Relaxed structures from a DFT study of CH3CH2CH2CH3 adsorbed on Ru(10-15)

They can include metastable forms and reference structures, such as a clean host or a free molecule. Learned potentials proposed many of the starting structures, and made any amorphous part.

A slab (C4H10Ru80), relaxed in rev-vdW-DF2 with the first 40 atoms held:
94
Lattice="12.5651 0 0 -1.1695 10.7792 0 0 0 25" pbc="T T F"
Ru 6.883 0.747 6
Ru 6.591 3.442 6
Ru 6.299 6.136 6
Ru 6.006 8.831 6
Ru 0.308 0.034 6.134
Ru 0.016 2.728 6.134
Ru -0.276 5.423 6.134
Ru -0.569 8.118 6.134
Ru 4.544 1.856 6.803
Ru 4.252 4.551 6.803
Ru 3.96 7.246 6.803
Ru 3.667 9.941 6.803
Ru 10.535 1.143 6.937
Ru 10.242 3.838 6.937
Ru 9.95 6.533 6.937
Ru 9.657 9.227 6.937
Ru 2.498 0.271 7.607
Ru 2.205 2.966 7.607
Ru 1.913 5.661 7.607
Ru 1.621 8.355 7.607
Ru 8.196 2.252 7.741
Ru 7.903 4.947 7.741
Ru 7.611 7.642 7.741
Ru 7.318 10.337 7.741
Ru 0.159 1.381 8.411
Ru -0.134 4.075 8.411
Ru -0.426 6.77 8.411
Ru -0.718 9.465 8.411
Ru 6.149 0.667 8.544
Ru 5.857 3.362 8.544
Ru 5.564 6.057 8.544
Ru 5.272 8.752 8.544
Ru 10.385 2.49 9.214
Ru 10.092 5.185 9.214
Ru 9.8 7.88 9.214
Ru 9.508 10.574 9.214
Ru 3.81 1.777 9.348
Ru 3.518 4.471 9.348
Ru 3.225 7.166 9.348
Ru 2.933 9.861 9.348
Ru 8.346 0.906 10.011
Ru 8.058 3.601 10.007
Ru 7.762 6.295 10.011
Ru 7.466 8.99 10.014
Ru 1.767 0.193 10.112
Ru 1.474 2.886 10.112
Ru 1.182 5.579 10.112
Ru 0.89 8.275 10.111
Ru 6 2.014 10.792
Ru 5.707 4.71 10.791
Ru 5.417 7.406 10.798
Ru 5.126 10.098 10.794
Ru 11.966 1.299 10.935
Ru 11.675 3.994 10.935
Ru 11.382 6.689 10.935
Ru 11.087 9.383 10.935
Ru 3.926 0.425 11.641
Ru 3.341 5.818 11.645
Ru 3.05 8.51 11.636
Ru 9.63 2.408 11.744
Ru 3.628 3.12 11.651
Ru 9.336 5.104 11.744
Ru 9.041 7.798 11.744
Ru 8.748 10.491 11.745
Ru 1.578 1.532 12.323
Ru 1.286 4.229 12.323
Ru 0.994 6.925 12.321
Ru 0.699 9.617 12.32
Ru 7.545 0.82 12.47
Ru 7.257 3.515 12.467
Ru 6.962 6.207 12.47
Ru 6.673 8.905 12.471
Ru 11.886 2.654 13.081
Ru 11.596 5.35 13.081
Ru 11.308 8.044 13.081
Ru 11.013 10.738 13.081
Ru 5.319 1.96 13.224
Ru 5.031 4.619 13.223
Ru 4.732 7.313 13.255
Ru 4.435 10.039 13.253
H 2.933 9.756 14.882
H 3.295 7.188 15.05
H 4.676 10.089 15.37
H 5.063 7.499 15.459
C 3.623 9.93 15.747
H 4.366 1.287 15.795
C 4.024 7.404 15.865
C 4.352 0.417 16.473
H 4.035 6.514 16.511
C 3.628 8.673 16.615
H 3.324 0.31 16.851
H 2.62 8.539 17.044
H 5.014 0.638 17.323
H 4.313 8.828 17.467

A slab (C4H10Ru80), relaxed in rev-vdW-DF2 with the first 40 atoms held:
94
Lattice="12.5651 0 0 -1.1695 10.7792 0 0 0 25" pbc="T T F"
Ru 6.883 0.747 6
Ru 6.591 3.442 6
Ru 6.299 6.136 6
Ru 6.006 8.831 6
Ru 0.308 0.034 6.134
Ru 0.016 2.728 6.134
Ru -0.276 5.423 6.134
Ru -0.569 8.118 6.134
Ru 4.544 1.856 6.803
Ru 4.252 4.551 6.803
Ru 3.96 7.246 6.803
Ru 3.667 9.941 6.803
Ru 10.535 1.143 6.937
Ru 10.242 3.838 6.937
Ru 9.95 6.533 6.937
Ru 9.657 9.227 6.937
Ru 2.498 0.271 7.607
Ru 2.205 2.966 7.607
Ru 1.913 5.661 7.607
Ru 1.621 8.355 7.607
Ru 8.196 2.252 7.741
Ru 7.903 4.947 7.741
Ru 7.611 7.642 7.741
Ru 7.318 10.337 7.741
Ru 0.159 1.381 8.411
Ru -0.134 4.075 8.411
Ru -0.426 6.77 8.411
Ru -0.718 9.465 8.411
Ru 6.149 0.667 8.544
Ru 5.857 3.362 8.544
Ru 5.564 6.057 8.544
Ru 5.272 8.752 8.544
Ru 10.385 2.49 9.214
Ru 10.092 5.185 9.214
Ru 9.8 7.88 9.214
Ru 9.508 10.574 9.214
Ru 3.81 1.777 9.348
Ru 3.518 4.471 9.348
Ru 3.225 7.166 9.348
Ru 2.933 9.861 9.348
Ru 8.347 0.905 10.007
Ru 8.054 3.6 10.007
Ru 7.762 6.297 10.008
Ru 7.471 8.991 10.007
Ru 1.767 0.193 10.114
Ru 1.474 2.888 10.115
Ru 1.182 5.579 10.115
Ru 0.891 8.273 10.114
Ru 6.003 2.015 10.794
Ru 5.708 4.71 10.795
Ru 5.418 7.405 10.794
Ru 5.126 10.1 10.795
Ru 11.974 1.3 10.94
Ru 11.691 3.995 10.947
Ru 11.39 6.688 10.938
Ru 11.091 9.383 10.938
Ru 3.927 0.425 11.646
Ru 3.635 3.12 11.648
Ru 3.341 5.816 11.648
Ru 3.051 8.512 11.646
Ru 9.624 2.409 11.725
Ru 9.331 5.102 11.72
Ru 9.042 7.796 11.738
Ru 8.751 10.494 11.74
Ru 1.582 1.533 12.324
Ru 1.297 4.228 12.327
Ru 0.995 6.925 12.324
Ru 0.709 9.618 12.319
Ru 7.552 0.823 12.47
Ru 7.258 3.515 12.47
Ru 6.966 6.209 12.47
Ru 6.674 8.905 12.47
Ru 11.889 2.639 13.107
Ru 11.601 5.362 13.105
Ru 11.304 8.065 13.08
Ru 11.019 10.72 13.08
Ru 5.325 1.941 13.23
Ru 5.033 4.637 13.231
Ru 4.738 7.331 13.229
Ru 4.446 10.025 13.231
H 10.103 5.066 14.657
H 10.477 2.505 14.827
H -0.307 2.848 15.238
H 11.86 5.409 15.166
C 10.795 5.249 15.524
H 10.353 7.383 15.55
C 11.214 2.73 15.637
C 10.343 6.517 16.236
H 11.242 1.837 16.276
C 10.799 3.991 16.392
H 9.312 6.408 16.605
H 9.787 3.848 16.808
H 10.998 6.751 17.089
H 11.475 4.147 17.251

A slab (C4H10Ru80), relaxed in rev-vdW-DF2 with the first 40 atoms held:
94
Lattice="12.5651 0 0 -1.1695 10.7792 0 0 0 25" pbc="T T F"
Ru 6.883 0.747 6
Ru 6.591 3.442 6
Ru 6.299 6.136 6
Ru 6.006 8.831 6
Ru 0.308 0.034 6.134
Ru 0.016 2.728 6.134
Ru -0.276 5.423 6.134
Ru -0.569 8.118 6.134
Ru 4.544 1.856 6.803
Ru 4.252 4.551 6.803
Ru 3.96 7.246 6.803
Ru 3.667 9.941 6.803
Ru 10.535 1.143 6.937
Ru 10.242 3.838 6.937
Ru 9.95 6.533 6.937
Ru 9.657 9.227 6.937
Ru 2.498 0.271 7.607
Ru 2.205 2.966 7.607
Ru 1.913 5.661 7.607
Ru 1.621 8.355 7.607
Ru 8.196 2.252 7.741
Ru 7.903 4.947 7.741
Ru 7.611 7.642 7.741
Ru 7.318 10.337 7.741
Ru 0.159 1.381 8.411
Ru -0.134 4.075 8.411
Ru -0.426 6.77 8.411
Ru -0.718 9.465 8.411
Ru 6.149 0.667 8.544
Ru 5.857 3.362 8.544
Ru 5.564 6.057 8.544
Ru 5.272 8.752 8.544
Ru 10.385 2.49 9.214
Ru 10.092 5.185 9.214
Ru 9.8 7.88 9.214
Ru 9.508 10.574 9.214
Ru 3.81 1.777 9.348
Ru 3.518 4.471 9.348
Ru 3.225 7.166 9.348
Ru 2.933 9.861 9.348
Ru 8.348 0.906 10.009
Ru 8.056 3.601 10.008
Ru 7.763 6.296 10.009
Ru 7.47 8.991 10.01
Ru 1.768 0.192 10.113
Ru 1.475 2.886 10.112
Ru 1.183 5.58 10.112
Ru 0.891 8.275 10.112
Ru 6 2.015 10.795
Ru 5.708 4.71 10.795
Ru 5.415 7.405 10.797
Ru 5.124 10.099 10.796
Ru 11.966 1.299 10.935
Ru 11.675 3.994 10.935
Ru 11.381 6.688 10.935
Ru 11.089 9.383 10.935
Ru 3.927 0.425 11.645
Ru 3.632 3.12 11.649
Ru 3.34 5.816 11.646
Ru 3.049 8.511 11.642
Ru 9.628 2.408 11.743
Ru 9.336 5.103 11.743
Ru 9.042 7.798 11.743
Ru 8.751 10.492 11.742
Ru 1.578 1.534 12.322
Ru 1.287 4.228 12.322
Ru 0.993 6.922 12.32
Ru 0.702 9.617 12.321
Ru 7.549 0.822 12.469
Ru 7.257 3.515 12.469
Ru 6.964 6.208 12.47
Ru 6.671 8.904 12.471
Ru 11.889 2.654 13.082
Ru 11.597 5.349 13.081
Ru 11.306 8.043 13.081
Ru 11.013 10.738 13.082
Ru 5.322 1.948 13.23
Ru 5.03 4.631 13.229
Ru 4.737 7.326 13.239
Ru 4.446 10.03 13.239
H 3.664 7.397 15.173
H 1.47 8.661 15.21
H 3.598 9.954 15.176
H 2.588 0.461 15.289
H 2.388 6.476 15.997
C 3.283 0.426 16.143
H 3.909 1.332 16.102
C 2.993 7.391 16.07
C 2.142 8.652 16.09
C 2.956 9.938 16.107
H 3.652 7.318 16.948
H 3.688 9.924 16.933
H 1.484 8.635 16.978
H 2.687 0.47 17.068

A slab (C4H10Ru80), relaxed in rev-vdW-DF2 with the first 40 atoms held:
94
Lattice="12.5651 0 0 -1.1695 10.7792 0 0 0 25" pbc="T T F"
Ru 6.883 0.747 6
Ru 6.591 3.442 6
Ru 6.299 6.136 6
Ru 6.006 8.831 6
Ru 0.308 0.034 6.134
Ru 0.016 2.728 6.134
Ru -0.276 5.423 6.134
Ru -0.569 8.118 6.134
Ru 4.544 1.856 6.803
Ru 4.252 4.551 6.803
Ru 3.96 7.246 6.803
Ru 3.667 9.941 6.803
Ru 10.535 1.143 6.937
Ru 10.242 3.838 6.937
Ru 9.95 6.533 6.937
Ru 9.657 9.227 6.937
Ru 2.498 0.271 7.607
Ru 2.205 2.966 7.607
Ru 1.913 5.661 7.607
Ru 1.621 8.355 7.607
Ru 8.196 2.252 7.741
Ru 7.903 4.947 7.741
Ru 7.611 7.642 7.741
Ru 7.318 10.337 7.741
Ru 0.159 1.381 8.411
Ru -0.134 4.075 8.411
Ru -0.426 6.77 8.411
Ru -0.718 9.465 8.411
Ru 6.149 0.667 8.544
Ru 5.857 3.362 8.544
Ru 5.564 6.057 8.544
Ru 5.272 8.752 8.544
Ru 10.385 2.49 9.214
Ru 10.092 5.185 9.214
Ru 9.8 7.88 9.214
Ru 9.508 10.574 9.214
Ru 3.81 1.777 9.348
Ru 3.518 4.471 9.348
Ru 3.225 7.166 9.348
Ru 2.933 9.861 9.348
Ru 8.346 0.907 10.006
Ru 8.056 3.601 10.008
Ru 7.762 6.295 10.006
Ru 7.47 8.99 10.008
Ru 1.767 0.189 10.117
Ru 1.477 2.883 10.113
Ru 1.184 5.583 10.112
Ru 0.889 8.277 10.117
Ru 6.003 2.015 10.794
Ru 5.711 4.711 10.795
Ru 5.418 7.405 10.794
Ru 5.124 10.1 10.794
Ru 11.976 1.299 10.938
Ru 11.675 3.994 10.936
Ru 11.389 6.69 10.941
Ru 11.108 9.384 10.948
Ru 3.926 0.426 11.648
Ru 3.635 3.121 11.647
Ru 3.344 5.815 11.646
Ru 3.049 8.51 11.65
Ru 9.628 2.406 11.739
Ru 9.335 5.103 11.74
Ru 9.038 7.8 11.729
Ru 8.745 10.49 11.726
Ru 1.587 1.538 12.323
Ru 1.296 4.23 12.316
Ru 1.006 6.918 12.322
Ru 0.707 9.617 12.329
Ru 7.552 0.819 12.469
Ru 7.258 3.515 12.47
Ru 6.968 6.212 12.47
Ru 6.673 8.905 12.469
Ru 11.895 2.676 13.076
Ru 11.609 5.324 13.074
Ru 11.299 8.03 13.106
Ru 10.994 10.75 13.1
Ru 5.323 1.941 13.23
Ru 5.031 4.636 13.231
Ru 4.74 7.331 13.23
Ru 4.447 10.026 13.23
H 10.212 7.217 14.838
H 10.935 0.756 14.987
H 8.754 9.308 15.065
H 11.19 10.35 15.097
H -0.86 8.226 15.277
C 10.263 10.757 15.606
C 10.849 7.621 15.669
C 9.293 9.637 15.971
H 11.312 6.748 16.152
H 11.851 0.494 16.484
C 9.969 8.43 16.625
H 8.53 10.046 16.654
H 9.192 7.76 17.026
H 10.576 8.759 17.487

A slab (C4H10Ru80), relaxed in rev-vdW-DF2 with the first 40 atoms held:
94
Lattice="12.5651 0 0 -1.1695 10.7792 0 0 0 25" pbc="T T F"
Ru 6.883 0.747 6
Ru 6.591 3.442 6
Ru 6.299 6.136 6
Ru 6.006 8.831 6
Ru 0.308 0.034 6.134
Ru 0.016 2.728 6.134
Ru -0.276 5.423 6.134
Ru -0.569 8.118 6.134
Ru 4.544 1.856 6.803
Ru 4.252 4.551 6.803
Ru 3.96 7.246 6.803
Ru 3.667 9.941 6.803
Ru 10.535 1.143 6.937
Ru 10.242 3.838 6.937
Ru 9.95 6.533 6.937
Ru 9.657 9.227 6.937
Ru 2.498 0.271 7.607
Ru 2.205 2.966 7.607
Ru 1.913 5.661 7.607
Ru 1.621 8.355 7.607
Ru 8.196 2.252 7.741
Ru 7.903 4.947 7.741
Ru 7.611 7.642 7.741
Ru 7.318 10.337 7.741
Ru 0.159 1.381 8.411
Ru -0.134 4.075 8.411
Ru -0.426 6.77 8.411
Ru -0.718 9.465 8.411
Ru 6.149 0.667 8.544
Ru 5.857 3.362 8.544
Ru 5.564 6.057 8.544
Ru 5.272 8.752 8.544
Ru 10.385 2.49 9.214
Ru 10.092 5.185 9.214
Ru 9.8 7.88 9.214
Ru 9.508 10.574 9.214
Ru 3.81 1.777 9.348
Ru 3.518 4.471 9.348
Ru 3.225 7.166 9.348
Ru 2.933 9.861 9.348
Ru 8.347 0.906 10.011
Ru 8.055 3.601 10.009
Ru 7.764 6.296 10.008
Ru 7.47 8.991 10.009
Ru 1.768 0.191 10.112
Ru 1.475 2.887 10.113
Ru 1.183 5.581 10.112
Ru 0.89 8.275 10.113
Ru 6 2.015 10.796
Ru 5.708 4.71 10.795
Ru 5.415 7.405 10.795
Ru 5.124 10.1 10.796
Ru 11.966 1.299 10.935
Ru 11.674 3.994 10.936
Ru 11.382 6.689 10.935
Ru 11.089 9.383 10.935
Ru 3.926 0.425 11.642
Ru 3.633 3.12 11.646
Ru 3.339 5.816 11.649
Ru 3.049 8.512 11.645
Ru 9.628 2.408 11.743
Ru 9.336 5.103 11.743
Ru 9.043 7.798 11.743
Ru 8.751 10.493 11.742
Ru 1.578 1.534 12.32
Ru 1.287 4.228 12.323
Ru 0.994 6.922 12.322
Ru 0.702 9.618 12.321
Ru 7.548 0.821 12.471
Ru 7.256 3.517 12.47
Ru 6.964 6.21 12.469
Ru 6.672 8.903 12.469
Ru 11.89 2.654 13.082
Ru 11.596 5.349 13.082
Ru 11.305 8.044 13.081
Ru 11.014 10.739 13.082
Ru 5.321 1.947 13.238
Ru 5.029 4.642 13.229
Ru 4.739 7.324 13.23
Ru 4.447 10.021 13.239
H 2.441 0.077 15.232
H 4.407 1.687 15.216
H 3.579 9.935 15.169
H 1.648 8.3 15.297
H 2.985 2.377 16.032
C 3.106 0.189 16.11
C 3.733 1.575 16.105
H 3.108 7.659 16.086
C 2.34 8.447 16.143
C 2.956 9.837 16.109
H 3.686 9.969 16.927
H 2.459 0.085 17
H 4.366 1.752 16.988
H 1.771 8.296 17.075
